Relaxed structures from a DFT study of (benzene)(1,3-cyclohexadiene)ruthenium adsorbed on Si(100)-(2×1), with one H on each dimer atom

They can include metastable forms and reference structures, such as a clean host or a free molecule. Learned potentials proposed many of the starting structures, and made any amorphous part.

A slab (C12H38RuSi56), relaxed in r2SCAN+rVV10 with the first 32 atoms held:
107
Lattice="10.8715 0 0 0 10.8715 0 0 0 31" pbc="T T F"
H 0.806 0.806 5.006
H 6.239 0.804 5
H 1.912 1.912 5.006
H 7.35 1.914 5
H 3.524 3.524 5.006
H 8.957 3.522 5
H 4.63 4.63 5.006
H 10.068 4.632 5
H 0.804 6.239 5
H 6.242 6.242 5.006
H 7.348 7.348 5.006
H 1.914 7.35 5
H 3.522 8.957 5
H 8.959 8.959 5.006
H 4.632 10.068 5
H 10.066 10.066 5.006
Si 0 0 5.928
Si 5.436 0 5.928
Si 2.718 2.718 5.928
Si 8.154 2.718 5.928
Si 0 5.436 5.928
Si 5.436 5.436 5.928
Si 2.718 8.154 5.928
Si 8.154 8.154 5.928
Si 4.077 1.359 7.287
Si 9.513 1.359 7.287
Si 1.359 4.077 7.287
Si 6.795 4.077 7.287
Si 4.077 6.795 7.287
Si 9.513 6.795 7.287
Si 1.359 9.513 7.287
Si 6.795 9.513 7.287
Si 8.13 0.022 8.643
Si 5.459 2.694 8.643
Si 10.848 2.742 8.643
Si 8.178 5.412 8.644
Si 2.695 5.459 8.643
Si 0.025 8.129 8.643
Si 5.415 8.176 8.645
Si 2.742 10.849 8.644
Si 1.359 1.361 9.917
Si 4.076 4.076 9.917
Si 6.797 6.793 9.92
Si 9.512 9.509 9.915
Si 6.793 1.357 10.083
Si 9.514 4.078 10.086
Si 1.36 6.793 10.085
Si 4.078 9.511 10.084
Si 2.717 2.72 11.235
Si 5.436 5.434 11.232
Si 8.157 8.151 11.237
Si 0 10.868 11.225
Si 8.152 2.716 11.481
Si 0.002 5.436 11.49
Si 2.721 8.151 11.485
Si 5.436 10.869 11.487
Si 9.587 1.277 12.713
Si 3.999 1.434 12.725
Si 1.437 4.002 12.733
Si 6.718 4.151 12.723
Si 4.155 6.715 12.726
Si 9.44 6.871 12.733
Si 6.872 9.432 12.728
Si 1.284 9.59 12.717
Si 2.207 0.506 13.941
Si 0.5 2.205 13.932
Si 4.927 3.223 13.943
Si 7.65 5.935 13.944
Si 5.947 7.639 13.946
Si 10.373 8.665 13.945
Si 8.664 10.361 13.941
Si 3.227 4.931 13.954
H 2.58 0.128 15.337
H 0.09 2.573 15.315
H 5.305 2.834 15.335
H 2.862 5.318 15.348
H 8.027 5.536 15.332
H 5.569 8.015 15.342
H 10.768 8.306 15.338
H 8.287 10.741 15.337
H 10.728 5.169 15.48
H 8.107 2.583 15.803
C 10.843 5.278 16.556
H 9.309 6.831 16.833
C 8.234 2.754 16.866
H 1.274 3.597 16.864
H 6.686 4.272 16.99
H 9.886 1.366 17.061
C 10.058 6.203 17.303
C 0.802 4.439 17.367
C 7.435 3.71 17.534
C 9.237 2.059 17.581
Ru 9.588 4.219 17.909
H 2.513 5.533 18.078
C 1.622 5.039 18.491
C 10.247 6.112 18.719
C 7.638 3.958 18.913
C 9.412 2.273 18.979
H 1.989 4.233 19.131
C 0.773 6.027 19.299
H 9.531 6.657 19.331
H 1.233 7.025 19.308
H 7.063 4.727 19.412
H 10.189 1.743 19.514
C 8.612 3.219 19.642
H 0.707 5.712 20.343
H 8.774 3.426 20.692

A slab (C12H38RuSi56), relaxed in r2SCAN+rVV10 with the first 32 atoms held:
107
Lattice="10.8715 0 0 0 10.8715 0 0 0 31" pbc="T T F"
H 0.806 0.806 5.006
H 6.239 0.804 5
H 1.912 1.912 5.006
H 7.35 1.914 5
H 3.524 3.524 5.006
H 8.957 3.522 5
H 4.63 4.63 5.006
H 10.068 4.632 5
H 0.804 6.239 5
H 6.242 6.242 5.006
H 7.348 7.348 5.006
H 1.914 7.35 5
H 3.522 8.957 5
H 8.959 8.959 5.006
H 4.632 10.068 5
H 10.066 10.066 5.006
Si 0 0 5.928
Si 5.436 0 5.928
Si 2.718 2.718 5.928
Si 8.154 2.718 5.928
Si 0 5.436 5.928
Si 5.436 5.436 5.928
Si 2.718 8.154 5.928
Si 8.154 8.154 5.928
Si 4.077 1.359 7.287
Si 9.513 1.359 7.287
Si 1.359 4.077 7.287
Si 6.795 4.077 7.287
Si 4.077 6.795 7.287
Si 9.513 6.795 7.287
Si 1.359 9.513 7.287
Si 6.795 9.513 7.287
Si 8.13 0.024 8.644
Si 5.459 2.695 8.644
Si 10.851 2.74 8.644
Si 8.177 5.413 8.643
Si 2.695 5.458 8.644
Si 0.024 8.13 8.644
Si 5.411 8.18 8.642
Si 2.741 10.849 8.644
Si 1.361 1.358 9.921
Si 4.075 4.075 9.918
Si 6.793 6.799 9.912
Si 9.513 9.514 9.916
Si 6.795 1.36 10.086
Si 9.514 4.075 10.083
Si 1.358 6.793 10.084
Si 4.077 9.515 10.086
Si 10.87 0 11.236
Si 2.722 2.714 11.239
Si 5.434 5.441 11.226
Si 8.151 8.156 11.228
Si 5.436 0.003 11.489
Si 8.156 2.717 11.486
Si 0 5.432 11.484
Si 2.716 8.155 11.484
Si 9.589 1.281 12.732
Si 4.005 1.436 12.739
Si 1.435 3.996 12.727
Si 6.718 4.16 12.712
Si 4.15 6.718 12.722
Si 9.431 6.869 12.716
Si 6.872 9.438 12.724
Si 1.282 9.587 12.726
Si 4.937 3.238 13.94
Si 3.224 4.928 13.942
Si 7.642 5.945 13.939
Si 5.941 7.65 13.935
Si 10.36 8.652 13.936
Si 8.662 10.359 13.948
Si 2.214 0.501 13.95
Si 0.511 2.206 13.951
H 2.592 0.105 15.339
H 0.135 2.583 15.346
H 5.348 2.901 15.33
H 2.841 5.301 15.337
H 8.019 5.565 15.334
H 5.557 8.039 15.323
H 10.723 8.253 15.327
H 8.293 10.726 15.348
H 2.849 8.304 15.671
H 5.208 0.196 15.758
H 6.47 0.968 16.701
H 3.678 1.633 16.721
C 2.729 8.206 16.744
C 5.504 0.45 16.784
H 1.151 9.677 16.881
H 4.36 6.786 16.97
H 6.306 9.294 17.105
C 4.452 1.351 17.441
C 1.768 8.974 17.425
C 3.584 7.338 17.485
C 5.663 10.038 17.572
H 4.905 2.292 17.781
Ru 3.753 9.364 18.35
C 3.808 0.638 18.612
C 1.656 8.884 18.84
C 3.439 7.204 18.884
H 2.905 1.11 18.994
C 5.662 10.051 19.003
H 4.093 6.539 19.434
H 0.955 9.52 19.364
C 2.485 7.994 19.567
H 6.302 9.42 19.61
C 4.636 10.853 19.579
H 2.399 7.934 20.645
H 4.456 10.869 20.648

A slab (C12H38RuSi56), relaxed in r2SCAN+rVV10 with the first 32 atoms held:
107
Lattice="10.8715 0 0 0 10.8715 0 0 0 31" pbc="T T F"
H 0.806 0.806 5.006
H 6.239 0.804 5
H 1.912 1.912 5.006
H 7.35 1.914 5
H 3.524 3.524 5.006
H 8.957 3.522 5
H 4.63 4.63 5.006
H 10.068 4.632 5
H 0.804 6.239 5
H 6.242 6.242 5.006
H 7.348 7.348 5.006
H 1.914 7.35 5
H 3.522 8.957 5
H 8.959 8.959 5.006
H 4.632 10.068 5
H 10.066 10.066 5.006
Si 0 0 5.928
Si 5.436 0 5.928
Si 2.718 2.718 5.928
Si 8.154 2.718 5.928
Si 0 5.436 5.928
Si 5.436 5.436 5.928
Si 2.718 8.154 5.928
Si 8.154 8.154 5.928
Si 4.077 1.359 7.287
Si 9.513 1.359 7.287
Si 1.359 4.077 7.287
Si 6.795 4.077 7.287
Si 4.077 6.795 7.287
Si 9.513 6.795 7.287
Si 1.359 9.513 7.287
Si 6.795 9.513 7.287
Si 8.132 0.024 8.644
Si 5.461 2.695 8.643
Si 10.848 2.741 8.644
Si 8.177 5.412 8.644
Si 2.695 5.46 8.643
Si 0.024 8.131 8.643
Si 5.412 8.177 8.644
Si 2.741 10.848 8.644
Si 1.358 1.358 9.918
Si 4.08 4.08 9.915
Si 6.794 6.795 9.917
Si 9.514 9.514 9.918
Si 6.798 1.362 10.085
Si 9.511 4.075 10.085
Si 1.359 6.796 10.084
Si 4.077 9.514 10.085
Si 2.719 2.721 11.225
Si 5.439 5.435 11.237
Si 8.152 8.155 11.23
Si 0.004 10.869 11.237
Si 5.439 0.003 11.482
Si 8.155 2.718 11.493
Si 10.869 5.436 11.482
Si 2.717 8.155 11.486
Si 9.593 1.278 12.731
Si 4.002 1.44 12.715
Si 1.435 4.001 12.717
Si 6.72 4.156 12.737
Si 4.153 6.721 12.724
Si 9.433 6.873 12.72
Si 6.874 9.44 12.724
Si 1.285 9.587 12.734
Si 2.224 0.508 13.942
Si 0.52 2.207 13.938
Si 4.919 3.23 13.942
Si 3.219 4.933 13.939
Si 7.644 5.954 13.948
Si 5.941 7.654 13.942
Si 10.366 8.652 13.948
Si 8.663 10.359 13.952
H 2.625 0.146 15.333
H 0.154 2.583 15.333
H 5.275 2.854 15.341
H 2.838 5.306 15.335
H 8.018 5.598 15.347
H 5.564 8.034 15.337
H 10.743 8.244 15.333
H 8.279 10.742 15.344
H 8.455 2.493 15.531
H 10.854 10.762 16.168
C 8.279 2.759 16.567
H 9.932 4.169 16.666
H 6.657 1.358 16.835
H 9.233 9.42 17.099
C 9.114 3.718 17.214
C 0.178 10.605 17.237
C 7.258 2.128 17.301
H 1.14 10.076 17.29
H 0.981 1.775 17.437
C 0.278 1.088 17.904
C 9.925 9.778 17.866
Ru 9.176 1.847 18.387
H 10.33 8.88 18.353
C 8.893 4.075 18.562
C 7.066 2.442 18.673
C 9.165 10.614 18.875
H 9.535 4.804 19.04
H 6.317 1.911 19.246
H 8.217 10.191 19.201
C 0.118 1.224 19.32
C 7.886 3.412 19.303
C 9.891 0.493 19.857
H 0.697 1.911 19.927
H 7.744 3.64 20.352
H 9.593 0.59 20.895

A slab (C12H38RuSi56), relaxed in r2SCAN+rVV10 with the first 32 atoms held:
107
Lattice="10.8715 0 0 0 10.8715 0 0 0 31" pbc="T T F"
H 0.806 0.806 5.006
H 6.239 0.804 5
H 1.912 1.912 5.006
H 7.35 1.914 5
H 3.524 3.524 5.006
H 8.957 3.522 5
H 4.63 4.63 5.006
H 10.068 4.632 5
H 0.804 6.239 5
H 6.242 6.242 5.006
H 7.348 7.348 5.006
H 1.914 7.35 5
H 3.522 8.957 5
H 8.959 8.959 5.006
H 4.632 10.068 5
H 10.066 10.066 5.006
Si 0 0 5.928
Si 5.436 0 5.928
Si 2.718 2.718 5.928
Si 8.154 2.718 5.928
Si 0 5.436 5.928
Si 5.436 5.436 5.928
Si 2.718 8.154 5.928
Si 8.154 8.154 5.928
Si 4.077 1.359 7.287
Si 9.513 1.359 7.287
Si 1.359 4.077 7.287
Si 6.795 4.077 7.287
Si 4.077 6.795 7.287
Si 9.513 6.795 7.287
Si 1.359 9.513 7.287
Si 6.795 9.513 7.287
Si 8.131 0.025 8.643
Si 5.461 2.695 8.644
Si 10.847 2.74 8.643
Si 8.177 5.411 8.644
Si 2.696 5.459 8.643
Si 0.024 8.131 8.644
Si 5.413 8.176 8.643
Si 2.741 10.848 8.644
Si 1.356 1.357 9.916
Si 4.079 4.078 9.917
Si 6.795 6.794 9.917
Si 9.515 9.516 9.917
Si 6.797 1.361 10.086
Si 9.51 4.073 10.085
Si 1.361 6.795 10.083
Si 4.079 9.513 10.083
Si 10.87 0.003 11.238
Si 2.717 2.716 11.226
Si 5.437 5.436 11.236
Si 8.155 8.155 11.226
Si 5.439 0 11.484
Si 8.154 2.716 11.495
Si 0 5.433 11.478
Si 2.72 8.154 11.484
Si 9.589 1.28 12.741
Si 3.999 1.435 12.718
Si 1.433 3.996 12.716
Si 6.716 4.154 12.732
Si 4.154 6.72 12.727
Si 9.438 6.87 12.713
Si 6.878 9.438 12.722
Si 1.286 9.588 12.724
Si 2.215 0.507 13.942
Si 0.513 2.211 13.947
Si 4.92 3.223 13.942
Si 3.217 4.927 13.935
Si 7.652 5.949 13.938
Si 5.948 7.652 13.939
Si 10.372 8.65 13.937
Si 8.671 10.35 13.95
H 2.598 0.131 15.337
H 0.153 2.6 15.34
H 5.275 2.848 15.341
H 2.832 5.301 15.33
H 8.039 5.587 15.332
H 5.576 8.035 15.336
H 10.747 8.264 15.331
H 7.872 3.036 15.361
H 8.303 10.697 15.352
H 5.318 5.556 16.313
C 8.072 2.759 16.393
H 6.496 1.234 16.566
H 9.46 4.338 16.821
C 7.309 1.757 17.059
C 9.003 3.442 17.239
C 5.567 5.244 17.321
H 3.994 3.752 17.437
H 7.277 6.566 17.477
H 10.736 2.23 17.646
Ru 6.984 3.636 17.999
C 4.819 4.227 17.956
C 6.671 5.826 17.986
C 9.886 2.663 18.193
C 7.626 1.619 18.448
H 9.493 0.575 18.683
C 9.074 1.568 18.894
H 10.313 3.355 18.923
H 6.944 1.007 19.035
C 5.18 3.8 19.255
C 7.002 5.435 19.315
H 4.644 2.983 19.721
H 7.854 5.877 19.814
C 6.257 4.424 19.948
H 9.117 1.693 19.979
H 6.535 4.083 20.936

A slab (C12H38RuSi56), relaxed in r2SCAN+rVV10 with the first 32 atoms held:
107
Lattice="10.8715 0 0 0 10.8715 0 0 0 31" pbc="T T F"
H 0.806 0.806 5.006
H 6.239 0.804 5
H 1.912 1.912 5.006
H 7.35 1.914 5
H 3.524 3.524 5.006
H 8.957 3.522 5
H 4.63 4.63 5.006
H 10.068 4.632 5
H 0.804 6.239 5
H 6.242 6.242 5.006
H 7.348 7.348 5.006
H 1.914 7.35 5
H 3.522 8.957 5
H 8.959 8.959 5.006
H 4.632 10.068 5
H 10.066 10.066 5.006
Si 0 0 5.928
Si 5.436 0 5.928
Si 2.718 2.718 5.928
Si 8.154 2.718 5.928
Si 0 5.436 5.928
Si 5.436 5.436 5.928
Si 2.718 8.154 5.928
Si 8.154 8.154 5.928
Si 4.077 1.359 7.287
Si 9.513 1.359 7.287
Si 1.359 4.077 7.287
Si 6.795 4.077 7.287
Si 4.077 6.795 7.287
Si 9.513 6.795 7.287
Si 1.359 9.513 7.287
Si 6.795 9.513 7.287
Si 8.131 0.023 8.641
Si 5.457 2.696 8.641
Si 10.851 2.745 8.643
Si 8.181 5.416 8.643
Si 2.694 5.459 8.647
Si 0.027 8.126 8.647
Si 5.41 8.176 8.642
Si 2.737 10.849 8.645
Si 1.363 1.369 9.921
Si 4.077 4.076 9.919
Si 6.792 6.795 9.914
Si 9.514 9.511 9.914
Si 6.795 1.361 10.075
Si 9.534 4.097 10.084
Si 1.359 6.791 10.097
Si 4.058 9.495 10.082
Si 0.001 0.004 11.225
Si 2.717 2.73 11.247
Si 5.434 5.438 11.23
Si 8.151 8.153 11.228
Si 8.168 2.736 11.452
Si 0.024 5.434 11.525
Si 2.719 8.128 11.513
Si 5.42 10.861 11.452
Si 9.591 1.313 12.693
Si 4.005 1.417 12.702
Si 6.74 4.155 12.695
Si 9.432 6.89 12.742
Si 6.843 9.439 12.693
Si 1.262 9.586 12.731
Si 1.5 4.021 12.788
Si 4.145 6.66 12.759
Si 2.209 0.501 13.928
Si 0.512 2.211 13.932
Si 4.989 3.173 13.902
Si 7.638 5.947 13.94
Si 5.935 7.65 13.927
Si 10.275 8.752 13.933
Si 8.592 10.437 13.89
Si 3.306 4.888 14.135
H 1.435 6.767 14.179
H 5.476 2.687 15.231
H 2.583 0.116 15.328
H 0.117 2.536 15.34
H 0.015 5.006 15.327
H 8.006 5.562 15.339
C 1.409 6.689 15.26
H 5.582 8.04 15.328
H 8.22 10.811 15.289
H 10.546 8.491 15.374
H 3.045 8.026 15.621
H 4.12 5.762 15.748
C 0.56 5.741 15.91
C 2.279 7.43 16.111
H 3.115 2.278 16.296
Ru 2.653 5.357 16.334
H 4.937 3.903 16.867
C 3.003 2.945 17.143
C 0.633 5.706 17.311
H 1.363 8.947 17.293
C 3.989 3.934 17.379
C 1.801 7.951 17.44
H 0.146 4.883 17.825
H 1.316 1.87 17.911
C 2.01 2.683 18.091
C 0.774 7 18.087
H 10.664 7.487 18.133
H 2.665 8.093 18.095
C 3.771 4.813 18.472
H 4.492 5.595 18.679
H 1.054 6.777 19.118
C 1.923 3.437 19.255
C 2.762 4.537 19.404
H 1.172 3.215 20.002
H 2.663 5.178 20.273
